Relaxed structures: amorphous Hf49Ta32Y19 oxide

A learned potential made each cell by melting and quenching, and DFT then relaxed it at 0 K.

A cell of the glass, with its volume free (Hf16O66Ta10Y6), relaxed in r2SCAN+rVV10:
98
Lattice="10.7833 0 0 0 10.7833 0 0 0 10.7833" pbc="T T T"
O 10.425 2.877 0.172
O 5.951 2.968 0.16
O 1.058 5.188 0.221
O 9.713 7.071 0.34
Ta 4.991 4.94 0.391
Ta 1.684 3.393 0.465
O 4.004 6.513 0.732
O 8.351 1.673 0.801
Hf 1.964 10.624 0.85
O 3.44 3.926 0.917
Y 5.724 8.142 0.928
O 3.671 1.141 0.973
Hf 9.52 8.909 1.149
O 1.583 8.56 1.217
O 1.382 1.674 1.386
Y 9.887 5.05 1.467
O 10.724 10.543 1.588
O 6.096 0.727 1.821
O 6.314 4.772 1.874
Hf 10.113 1.782 1.953
Hf 6.945 2.716 2.038
O 7.719 9.099 2
O 0.767 3.74 2.29
O 8.818 3.387 2.527
O 3.143 10.08 2.51
O 10.479 8.072 2.825
Ta 4.318 0.853 2.87
O 4.905 2.69 2.915
O 8.539 6.295 2.878
O 5.955 7.272 3.144
Ta 1.609 8.695 3.25
O 8.804 0.632 3.412
Ta 6.881 5.576 3.602
O 3.177 7.775 3.643
O 10.716 5.404 3.845
Hf 7.457 9.888 3.794
O 5.639 0.077 4.114
O 0.123 2.029 4.089
O 6.736 3.706 4.15
Ta 0.954 3.813 4.218
O 1.304 10.256 4.191
O 2.755 4.023 4.438
Ta 9.792 7.013 4.415
O 3.36 1.402 4.459
O 5.094 5.461 4.596
O 8.646 8.558 4.839
Hf 4.718 3.419 4.875
Hf 4.686 7.397 4.885
O 0.83 7.764 4.858
Ta 9.433 1.183 5.257
O 7.875 6.136 5.285
O 6.17 8.851 5.268
O 7.846 0.146 5.686
Hf 2.094 0.349 5.8
O 8.79 2.752 5.802
O 0.354 4.102 6.034
Hf 5.827 0.072 6.21
O 3.139 6.913 6.154
O 5.64 2.073 6.261
O 10.139 6.582 6.321
O 10.78 0.455 6.354
O 3.92 10.408 6.446
Hf 7.53 7.915 6.631
O 4.429 4.155 6.833
O 2.011 2.102 6.861
Y 8.9 4.629 6.869
O 5.62 7 6.86
Hf 1.247 7.303 6.87
O 1.76 9.348 6.946
O 8.886 9.118 7.627
Hf 4.115 6.015 7.72
Ta 1.238 3.576 7.76
O 6.406 9.646 7.791
O 1.964 5.377 7.873
O 8.016 6.426 7.973
Hf 5.484 2.988 8.138
O 7.423 3.405 8.259
O 10.24 3.543 8.38
Y 0.176 10.041 8.355
Y 3.764 9.644 8.538
O 9.324 0.863 8.681
O 0.591 7.78 8.692
O 4.554 1.33 8.798
O 3.467 7.505 8.911
Ta 8.026 10.103 9.06
O 4.766 4.686 9.255
O 1.998 2.963 9.429
O 7.041 0.907 9.501
Hf 8.736 2.563 9.723
O 1.989 10.318 9.684
Hf 8.169 6.52 9.913
O 9.675 9.732 10.133
O 7.481 8.601 10.208
Y 1.822 7.092 10.374
O 8.551 4.653 10.452
O 4.829 9.745 10.518
Hf 5.336 0.933 10.639
O 6.357 6.352 10.648

A cell of the glass, with its volume free (Hf16O66Ta10Y6), relaxed in r2SCAN+rVV10:
98
Lattice="10.8609 0 0 0 10.8609 0 0 0 10.8609" pbc="T T T"
O 10.321 1.584 0.027
Hf 8.218 8.547 0.027
O 7.086 6.803 0.413
Hf 0.325 10.204 0.416
O 4.227 1.335 0.481
O 3.998 4.61 0.608
Ta 5.762 0.152 0.691
O 2.475 10.151 1.138
O 7.533 10.175 1.108
O 1.655 1.848 1.281
Y 5.061 6.451 1.371
Ta 0.1 7.093 1.43
O 1.576 5.951 1.465
O 5.235 8.788 1.511
O 9.683 8.812 1.526
Hf 2.279 4.039 1.843
Hf 10.496 2.005 2.01
Ta 3.102 0.73 2.191
O 10.737 0.007 2.378
O 9.745 6.128 2.396
O 4.907 0.093 2.586
O 8.612 1.425 2.58
O 0.386 3.739 2.601
O 3.586 2.593 2.696
O 6.107 4.847 2.815
O 0.865 8.255 2.884
Hf 8.715 10.048 2.9
O 7.594 8.2 3.146
Ta 5.726 8.938 3.339
O 3.207 4.927 3.546
O 5.399 7.114 3.585
O 2.074 0.219 3.703
Hf 4.863 3.691 3.811
Hf 7.402 6.166 3.94
O 6.987 10.417 3.861
O 6.169 2.164 4.116
Ta 0.825 9.673 4.101
O 8.368 4.296 4.162
Hf 8.159 2.365 4.281
Y 10.504 5.209 4.391
O 10.214 2.086 4.617
O 9.858 10.017 4.694
O 9.064 6.777 4.942
O 4.766 9.454 5.004
O 1.28 6.334 5.197
Hf 5.798 0.461 5.319
O 1.577 3.473 5.349
O 4.003 1.387 5.433
O 1.774 9.063 5.503
Hf 2.699 5.157 5.65
O 7.764 1.083 5.797
O 4.641 4.027 5.774
O 6.719 6.031 5.812
Ta 0.294 2.438 6.246
O 4.001 6.47 6.457
O 7.305 9.433 6.468
O 1.556 1.075 6.615
O 10.245 4.225 6.561
Hf 3.302 8.304 6.676
Y 8.262 7.329 6.849
Ta 8.878 10.611 6.902
Ta 3.398 1.027 7.192
O 5.402 0.478 7.329
O 9.746 1.396 7.306
Hf 5.707 4.914 7.254
O 9.932 9.094 7.353
O 1.997 4.979 7.731
O 3.159 10.162 7.726
O 10.008 6.494 7.868
O 4.8 8.339 8.035
O 6.523 3.234 8.114
O 1.958 8.012 8.218
Hf 6.211 9.647 8.249
Ta 0.142 4.852 8.292
O 0.536 2.876 8.359
O 7.268 5.85 8.403
O 7.913 0.132 8.486
O 3.287 2.109 8.783
O 4.479 4.876 8.826
Hf 0.065 7.988 8.923
O 7.571 8.372 9.029
Y 8.288 2.247 9.153
O 9.466 4.287 9.501
O 0.831 6.086 9.642
O 1.464 0.019 9.76
Hf 2.843 5.535 9.801
Hf 1.449 2.02 9.903
Y 3.13 9.123 9.905
O 9.826 9.515 9.953
O 5.264 10.044 10.044
Y 5.12 3.095 10.06
Ta 8.034 5.548 10.061
O 6.717 1.494 10.643
O 1.827 3.87 10.594
O 9.557 6.915 10.619
O 3.674 7.135 10.588
O 7.099 4.115 10.697
O 1.021 8.34 10.823

A cell of the glass, with its volume free (Hf16O70Ta11Y7), relaxed in r2SCAN+rVV10:
104
Lattice="10.9634 0 0 0 10.9634 0 0 0 10.9634" pbc="T T T"
Y 2.824 4.139 0.041
Hf 6.603 9.909 0.071
Hf 10.232 4.126 0.336
O 2.75 0.58 0.375
O 5.191 4.879 0.538
O 4.559 9.556 0.604
Y 3.216 7.645 0.739
Hf 7.794 6.903 0.754
Hf 8.222 1.43 1.041
O 0.957 2.826 1.023
O 7.016 3.087 0.988
O 0.21 10.211 1.049
O 8.59 10.271 1.1
O 9.627 7.611 1.386
O 4.05 2.969 1.577
O 2.382 5.707 1.662
O 6.847 8.438 1.696
Y 4.428 0.837 1.835
O 6.591 0.289 1.887
Ta 5.584 3.919 2.146
O 10.318 4.398 2.272
O 2.118 8.705 2.333
O 7.226 5.737 2.355
O 9.406 1.851 2.584
O 4.391 7.438 2.653
Ta 0.533 2.798 2.959
Hf 0.408 9.776 3.066
Y 9.872 6.385 3.241
Hf 7.573 9.851 3.164
O 0.727 0.92 3.386
O 5.715 2.391 3.482
O 2.18 3.406 3.55
O 4.777 5.038 3.491
Hf 2.682 5.441 3.533
O 3.538 10.784 3.484
Hf 6.216 7.054 3.588
O 9.488 10.299 3.72
Ta 3.612 8.855 3.769
O 8.082 7.964 4.024
O 5.721 9.128 3.992
O 0.725 5.447 4.179
O 10.775 8.118 4.36
O 7.492 0.626 4.635
O 2.699 7.189 4.642
O 1.711 9.68 4.552
Hf 9.546 1.157 4.718
O 10.499 3.006 4.664
O 9.079 5.776 5.192
Ta 6.141 1.944 5.323
O 6.029 6.447 5.409
Hf 2.8 0.196 5.496
O 4.747 0.643 5.558
O 7.053 3.568 5.67
O 3.805 9.21 5.69
Hf 10.726 4.714 5.802
Hf 1.353 8.149 5.916
O 10.88 0.39 6.004
Hf 9.153 7.707 6.024
O 4.673 3.153 6.301
O 2.319 1.814 6.512
Hf 5.829 4.905 6.549
O 0.049 6.633 6.465
O 8.97 1.975 6.599
O 1.585 4.415 6.711
O 7.546 8.715 6.757
Y 5.659 9.848 6.783
O 10.55 8.984 7.031
O 1.94 9.948 6.956
O 6.594 1.055 7.224
Ta 2.945 3.357 7.377
O 3.985 5.22 7.548
O 2.021 7.269 7.675
O 5.221 7.674 7.692
Ta 0.328 10.628 7.723
O 10.035 4.287 7.817
O 8.97 6.984 7.987
Ta 9.361 2.617 8.24
O 6.771 5.448 8.192
O 4.381 0.389 8.345
O 10.916 1.527 8.448
Ta 3.66 6.973 8.454
Hf 7.161 7.646 8.551
Y 0.047 6.398 8.676
Ta 6.077 1.463 9.013
O 7.61 2.941 8.974
O 2.479 3.002 9.133
O 6.202 9.517 9.096
O 1.782 10.785 9.178
O 5.214 3.139 9.299
O 10.183 10.298 9.435
O 3.37 8.619 9.573
Ta 3.592 10.53 9.917
Hf 6.599 4.536 10.02
O 7.518 0.692 10.136
O 3.327 6.074 10.057
O 0.638 4.943 10.242
O 0.315 7.905 10.231
O 6.394 6.688 10.29
O 8.221 8.446 10.272
O 5.185 0.673 10.611
Y 0.71 1.021 10.624
O 9.633 2.319 10.612
O 8.543 5.155 10.755
Ta 10.034 9.096 10.907

A cell of the glass, with its volume free (Hf16O66Ta10Y6), relaxed in r2SCAN+rVV10:
98
Lattice="10.7311 0 0 0 10.7311 0 0 0 10.7311" pbc="T T T"
O 6.303 0.414 0.119
Hf 9.941 4.678 0.342
O 5.044 2.955 0.601
O 4.937 5.791 0.648
O 3.994 8.901 0.571
O 2.529 4.73 0.704
O 0.816 0.615 0.959
O 8.872 6.493 1.084
Ta 7.335 9.591 1.093
Hf 9.688 1.348 1.223
O 7.7 2.269 1.402
Hf 10.5 7.767 1.535
Hf 2.417 10.175 1.45
O 0.469 5.801 1.571
O 6.528 7.884 1.605
O 1.689 8.354 1.805
O 8.955 9.114 1.951
Hf 5.643 1.556 2.062
O 9.857 3.435 2.121
Y 4.195 7.267 2.11
O 3.836 0.588 2.31
O 1.915 2.846 2.508
Ta 1.671 4.666 2.564
O 6.574 10.478 2.591
O 7.226 4.682 3.051
Ta 8.281 3.189 3.237
O 3.168 5.537 3.202
Y 7.828 6.88 3.173
O 9.375 0.958 3.261
O 4.574 2.721 3.368
O 10.081 7.345 3.535
O 1.728 10.521 3.628
O 6.94 1.923 3.721
O 5.621 6.628 3.742
Hf 2.891 1.72 3.911
O 3.733 8.558 3.88
O 0.655 4.822 4.269
Y 4.905 4.61 4.39
Hf 7.415 10.647 4.519
O 7.356 8.381 4.722
O 1.055 1.998 4.799
Hf 10.568 0.366 4.934
O 5.581 10.028 4.936
O 8.957 3.618 4.976
Hf 0.157 6.608 5.183
Hf 5.363 7.951 5.235
Ta 2.569 9.451 5.16
O 3.414 0.542 5.533
O 1.858 7.597 5.455
O 9.061 9.849 5.468
O 3.095 3.446 5.592
O 6.824 1.189 6.027
Hf 0.244 3.36 5.995
O 9.01 6.343 5.955
O 6.062 3.94 6.125
O 4.345 6.171 6.06
O 0.996 9.951 6.137
O 9.666 1.633 6.17
O 3.904 8.975 6.572
Hf 5.134 0.196 6.694
Hf 7.933 2.812 6.702
Hf 8.295 8.257 6.74
O 0.682 5.328 6.8
O 6.527 7.158 6.762
O 10.465 7.752 7.264
O 6.831 9.694 7.266
Hf 5.784 5.43 7.435
Y 2.681 6.794 7.387
Ta 3.188 3.117 7.459
O 4.602 1.96 7.59
O 1.424 2.469 7.599
O 9.713 3.616 7.587
O 7.694 4.635 7.742
Ta 9.496 5.575 7.854
O 3.568 4.856 8.248
O 8.956 9.606 8.32
O 7.536 1.563 8.452
O 8.304 6.917 8.573
O 2.088 8.596 8.646
Ta 0.13 9.123 8.629
O 0.449 0.219 8.694
O 5.1 10.342 8.734
O 4.435 7.418 8.875
Ta 7.309 10.431 9.022
O 5.748 4.621 9.336
O 10.6 5.534 9.406
Ta 3.825 9.117 9.439
O 2.97 2.806 9.588
Hf 1.356 1.568 9.763
O 7.021 8.781 10.047
Y 6.931 2.837 10.102
O 2.7 10.726 10.172
O 10.613 8.496 10.331
Ta 4.059 4.334 10.44
O 10.478 2.662 10.495
O 8.112 4.526 10.482
Y 7.005 6.494 10.472
O 8.693 0.079 10.708

A cell of the glass, with its volume free (Hf16O66Ta10Y6), relaxed in r2SCAN+rVV10:
98
Lattice="10.6841 0 0 0 10.6841 0 0 0 10.6841" pbc="T T T"
O 9.707 5.275 0.009
O 4.03 4.23 0.169
O 2.304 6.396 0.218
O 6.909 8.042 0.175
O 9.489 2.156 0.298
Y 3.369 10.356 0.581
O 1.136 10.33 0.764
Ta 5.771 4.094 0.933
Ta 0.96 5.31 0.917
O 5.286 6.188 0.869
Hf 8.095 0.79 1.151
O 2.563 2.156 1.246
Hf 10.46 8.806 1.265
Hf 0.552 1.52 1.391
O 7.378 5.206 1.393
O 7.202 2.647 1.599
Hf 8.934 3.882 1.575
O 0.382 3.61 1.678
O 8.76 7.793 1.842
O 0.455 6.976 2.019
Ta 6.799 7.149 2.119
Y 3.564 6.834 2.185
O 9.77 10.632 2.175
O 2.892 8.925 2.299
O 4.87 3.301 2.445
O 2.373 4.94 2.377
O 5.47 8.438 2.512
O 4.283 0.532 2.727
O 7.292 0.233 2.872
O 9.459 2.281 3.024
Hf 2.893 3.097 3.038
O 9.46 5.096 3.042
O 1.416 1.58 3.29
O 5.718 5.958 3.332
Ta 9.739 6.878 3.636
Ta 4.07 9.616 3.683
Y 5.99 1.825 3.845
O 7.719 7.228 3.849
O 9.961 8.776 4.109
Hf 8.721 10.463 4.255
Ta 0.008 2.269 4.435
O 3.613 7.398 4.401
O 7.064 3.825 4.7
O 1.519 3.603 4.785
O 0.651 6.672 4.8
O 5.604 10.089 4.81
O 3.915 2.719 4.86
O 2.843 9.999 5.036
Hf 6.851 5.815 5.096
O 10.333 0.658 5.199
O 7.728 1.343 5.294
O 9.075 6.216 5.479
O 9.809 3.55 5.611
O 8.132 9.3 5.802
O 4.983 5.049 6.138
Hf 0.35 5.163 6.084
Ta 3.897 6.702 6.078
O 5.788 7.446 6.063
Hf 7.938 3.068 6.317
Ta 2.878 3.251 6.417
O 2.465 5.385 6.39
Y 9.94 8.205 6.462
Hf 6.261 9.385 6.561
O 2.403 1.495 6.825
O 7.4 5.143 7.041
Hf 2.795 10.209 7.027
O 3.196 8.112 7.127
O 6.273 2.739 7.329
O 4.753 10.58 7.339
O 1.062 3.541 7.377
O 0.77 9.377 7.459
O 10.588 6.243 7.747
O 7.414 10.46 8.038
O 3.833 3.432 8.106
Hf 5.715 4.557 8.109
O 10.071 1.044 8.24
O 8.953 3.795 8.314
O 4.348 6.189 8.53
O 8.671 7.891 8.497
O 6.026 8.478 8.54
Y 5.841 1.241 8.814
Hf 8.815 5.771 8.839
Hf 10.588 2.806 8.875
Y 2.128 7.576 9.055
O 2.461 9.927 9.125
Hf 0.455 10.345 9.268
O 6.825 5.829 9.368
Ta 7.681 9.254 9.474
Ta 5.345 7.211 9.812
O 1.21 1.576 9.929
O 6.203 3.329 9.899
O 4.102 1.269 9.987
Hf 2.943 2.878 9.979
O 1.279 4.169 9.994
O 0.361 8.309 10.095
O 3.968 8.303 10.448
O 9.224 9.986 10.46
O 6.747 0.072 10.554

A cell of the glass, with its volume free (Hf16O70Ta11Y7), relaxed in r2SCAN+rVV10:
104
Lattice="10.9668 0 0 0 10.9668 0 0 0 10.9668" pbc="T T T"
O 4.799 5.484 0.067
O 5.348 10.735 0.075
Hf 6.63 9.371 0.55
Ta 4.992 1.599 0.637
O 8.151 10.842 0.681
O 1.35 0.43 1.019
O 3.933 8.301 1.026
O 10.315 3.127 1.131
Hf 8.358 6.669 1.15
O 1.098 8.325 1.11
Y 10.221 9.753 1.261
O 10.213 5.829 1.389
O 6.381 7.479 1.435
O 6.728 1.94 1.451
Ta 4.638 6.525 1.522
O 4.464 3.162 1.668
Hf 2.458 9.649 1.717
O 2.797 5.842 1.894
O 3.899 0.472 2.077
O 1.923 3.01 2.172
O 9.835 0.785 2.258
O 7.842 5.071 2.328
O 8.634 8.433 2.254
O 6.636 10.169 2.486
Ta 7.953 0.854 2.568
Hf 9.688 4.227 2.717
Hf 0.75 1.438 2.797
Ta 3.022 4.256 2.953
O 0.738 10.144 3.02
Y 6.291 3.539 3.064
O 5.009 5.439 3.12
O 8.321 2.651 3.342
O 2.724 8.853 3.649
Ta 4.158 1.098 3.849
O 10.856 2.904 3.817
Hf 7.43 8.929 3.94
O 6.095 1.347 3.978
O 4.155 3.076 4.179
O 8.461 10.793 4.186
O 2.26 1.096 4.292
O 10.214 5.466 4.252
O 5.585 8.097 4.309
O 2.166 4.657 4.558
O 7.994 7.142 4.669
O 4.538 10.435 4.704
Ta 1.08 9.378 4.792
O 10.3 8.68 5.176
Y 6.169 6.18 5.293
O 6.379 3.947 5.391
O 0.252 0.159 5.471
Hf 3.855 8.396 5.453
Y 0.263 3.96 5.686
Hf 9.7 6.793 5.663
O 1.753 7.735 5.696
O 4.1 6.408 5.912
O 2.456 10.028 6.037
Hf 5.887 0.037 6.132
Hf 9.224 0.291 6.071
O 7.479 9.617 6.055
O 9.623 2.408 6.272
Y 3.706 4.071 6.258
O 7.432 1.371 6.366
Ta 7.863 3.285 6.448
O 8.659 5.058 6.416
O 4.351 1.46 6.47
O 1.892 2.717 6.526
Ta 1.904 0.842 6.644
O 0.157 5.905 6.776
O 5.178 9.162 6.845
O 6.503 6.613 7.526
Hf 1.737 6.824 7.58
O 8.838 7.543 7.727
O 0.608 0.546 7.928
O 2.537 5.08 7.906
Hf 6.756 8.523 7.939
O 9.11 10.49 7.88
O 3.1 8.349 7.984
O 6.013 0.253 8.185
O 4.476 3.429 8.246
O 7.415 3.664 8.188
O 2.978 0.556 8.341
Ta 4.629 1.609 8.565
Hf 8.114 5.607 8.554
O 0.447 7.647 8.955
Hf 9.781 8.895 9.052
O 9.865 4.969 9.336
Y 7.91 0.76 9.543
O 9.457 2.183 9.611
O 5.453 8.391 9.641
O 1.219 2.557 9.716
O 7.762 9.297 9.673
Ta 3.574 8.397 9.775
Hf 1.435 0.545 9.854
Y 3.075 4.382 9.923
O 6.006 2.038 9.971
O 2.604 6.805 10.075
O 10.733 10.328 10.122
O 3.574 1.907 10.303
Ta 10.624 3.479 10.283
O 7.623 6.216 10.319
O 2.692 9.925 10.451
O 1.118 4.858 10.711
Hf 0.535 6.759 10.935
O 9.693 7.884 10.855
